Relaxed point defects in Mg2VO4 (I41/amd)

Each is one defect in a periodic cell, named by the atoms that it adds and removes. Nearby atoms may have rearranged, and its site needn't be the most stable one. Unless it was free, the lattice is the bulk crystal's, which may come from another functional.

One V vacancy (Mg24O48V11, net moment 7 μB), relaxed in r2SCAN+U:
83
Lattice="2.9202 -8.7607 -4.2334 5.8404 5.8404 8.4667 -2.9202 -8.7607 4.2334" pbc="T T T"
O 3.036 -8.842 -2.243
Mg 1.497 -10.079 -2.083
Mg 1.502 -4.52 -2.102
O 4.548 -7.296 -0.17
O 1.515 -13.044 -0.013
O 1.469 -10.228 0.037
O 1.491 -4.371 0.033
O 1.502 -1.553 -0.008
O 1.113 -7.306 0.308
V 2.916 -10.231 1.007
V 2.931 -4.365 1.008
Mg 4.392 -7.298 1.919
O 0.121 -14.521 1.986
O 2.995 -8.847 1.985
O 5.86 -5.809 2.049
O 3.009 -5.75 1.986
Mg 1.463 -13.128 2.119
O 2.903 -11.609 2.086
Mg 1.464 -7.299 2.124
O 2.911 -2.989 2.087
Mg 1.463 -1.47 2.129
V 1.463 1.461 2.124
O 0.015 -11.61 2.16
O 0.022 -2.989 2.162
O -0.083 -8.849 2.262
Mg -1.465 -7.3 2.329
O -0.069 -5.751 2.263
O 2.805 -0.077 2.263
V -0.004 -10.233 3.24
V 0.01 -4.367 3.241
V 5.841 -4.362 3.156
O 1.811 -7.292 3.941
O 4.564 -7.294 4.143
O 1.435 -10.227 4.216
Mg 2.989 -8.697 4.242
Mg 3.003 -5.896 4.24
O 1.457 -4.371 4.21
O 4.384 -4.391 4.249
O 4.397 -1.478 4.214
O 7.218 -1.468 4.175
Mg 2.993 0.007 4.221
O 1.424 -13.045 4.256
Mg 2.978 -11.665 4.251
O 4.334 -10.206 4.255
O 7.273 -4.404 4.273
Mg 2.992 -2.927 4.27
Mg 8.694 -2.915 4.269
O 1.411 -1.555 4.26
O 4.469 1.471 4.305
O -1.623 -7.302 4.418
V 5.878 -7.289 5.325
V 5.864 -1.455 5.331
O 2.881 -11.668 6.302
Mg 4.386 -10.214 6.334
O 2.953 -8.754 6.3
O 2.969 -5.839 6.304
Mg 1.428 -4.519 6.33
O 2.869 -2.954 6.31
O 2.911 -0.01 6.282
Mg 1.424 -10.079 6.351
O 5.856 -8.747 6.433
O 5.896 -5.804 6.405
Mg 4.383 -4.379 6.357
O 5.797 -2.919 6.41
O 5.813 -0.003 6.415
Mg 4.38 1.456 6.38
O 5.885 2.91 6.412
O -0.11 -5.757 6.49
V 2.902 -7.303 7.384
V 2.888 -1.469 7.389
Mg 0.072 -5.843 8.446
Mg 5.774 -5.831 8.446
O 1.493 -4.355 8.441
Mg 5.773 -8.765 8.493
O 4.369 -7.279 8.501
O 4.382 -4.367 8.466
Mg 5.763 -2.862 8.474
Mg 5.776 -0.061 8.473
O 4.432 1.448 8.46
Mg 5.789 2.907 8.463
O 4.201 -1.464 8.572
V 2.925 -4.396 9.559
O 2.906 -2.949 10.665
